Relaxed crystal structures

Ba2Rh3Pt (R-3m), relaxed in r2SCAN+rVV10:
{"group": "R-3m", "cell": {"a": 5.528, "c": 13.671}, "sites": [["Ba", "6c", 0, 0, 0.3759], ["Pt", "3a", 0, 0, 0], ["Rh", "9d", 0.5, 0, 0.5]]}

Ba2Rh3Au (R-3m), relaxed in r2SCAN+rVV10:
{"group": "R-3m", "cell": {"a": 5.585, "c": 13.773}, "sites": [["Ba", "6c", 0, 0, 0.3783], ["Au", "3a", 0, 0, 0], ["Rh", "9d", 0.5, 0, 0.5]]}

Ba2Rh3Ir (R-3m), relaxed in r2SCAN+rVV10:
{"group": "R-3m", "cell": {"a": 5.599, "c": 13.235}, "sites": [["Ba", "6c", 0, 0, 0.3744], ["Ir", "3a", 0, 0, 0], ["Rh", "9d", 0.5, 0, 0.5]]}

BaIr2 (Fd-3m), relaxed in r2SCAN+rVV10:
{"group": "Fd-3m", "origin": 2, "cell": {"a": 7.836}, "sites": [["Ba", "8b", 0.375, 0.375, 0.375], ["Ir", "16c", 0, 0, 0]]}

BaAlGe (P63/mmc), relaxed in r2SCAN+rVV10:
{"group": "P6_3/mmc", "cell": {"a": 4.33, "c": 10.352}, "sites": [["Ba", "2a", 0, 0, 0], ["Al", "2c", "1/3", "2/3", 0.25], ["Ge", "2d", "1/3", "2/3", 0.75]]}

BaGaSi (P63/mmc), relaxed in r2SCAN+rVV10:
{"group": "P6_3/mmc", "cell": {"a": 4.218, "c": 10.261}, "sites": [["Ba", "2a", 0, 0, 0], ["Ga", "2c", "1/3", "2/3", 0.25], ["Si", "2d", "1/3", "2/3", 0.75]]}

Ba2AlSi3 (Imm2), relaxed in optB86b-vdW:
{"group": "Imm2", "cell": {"a": 4.229, "b": 10.128, "c": 7.243}, "sites": [["Ba", "4d", 0, 0.2474, 0.003], ["Al", "2a", 0, 0, 0.3368], ["Si", "2a", 0, 0, 0.6762], ["Si", "2b", 0, 0.5, 0.3354], ["Si", "2b", 0, 0.5, 0.6658]]}

Ba2AlSi3 (P3m1), relaxed in r2SCAN:
{"group": "P3m1", "cell": {"a": 4.201, "c": 10.459}, "sites": [["Ba", "1a", 0, 0, 0.005], ["Ba", "1a", 0, 0, 0.4909], ["Si", "1b", "1/3", "2/3", 0.275], ["Si", "1c", "2/3", "1/3", 0.2209], ["Al", "1b", "1/3", "2/3", 0.7443], ["Si", "1c", "2/3", "1/3", 0.751]]}

Ba2AlSi3 (Cm), relaxed in optB86b-vdW:
{"group": "Cm", "cell": {"a": 12.467, "b": 4.227, "c": 7.235, "beta": 125.38}, "sites": [["Ba", "2a", 0.2474, 0, 0.2444], ["Ba", "2a", 0.7521, 0, 0.7482], ["Al", "2a", 0.0045, 0, 0.6676], ["Si", "2a", 0.9893, 0, 0.3127], ["Si", "2a", 0.5122, 0, 0.1766], ["Si", "2a", 0.4938, 0, 0.8278]]}

Ba2BeSi3 (Imm2), relaxed in r2SCAN+rVV10:
{"group": "Imm2", "cell": {"a": 4.071, "b": 10.251, "c": 6.987}, "sites": [["Ba", "4d", 0, 0.2435, 0], ["Be", "2a", 0, 0, 0.3261], ["Si", "2a", 0, 0, 0.6489], ["Si", "2b", 0, 0.5, 0.3346], ["Si", "2b", 0, 0.5, 0.6805]]}
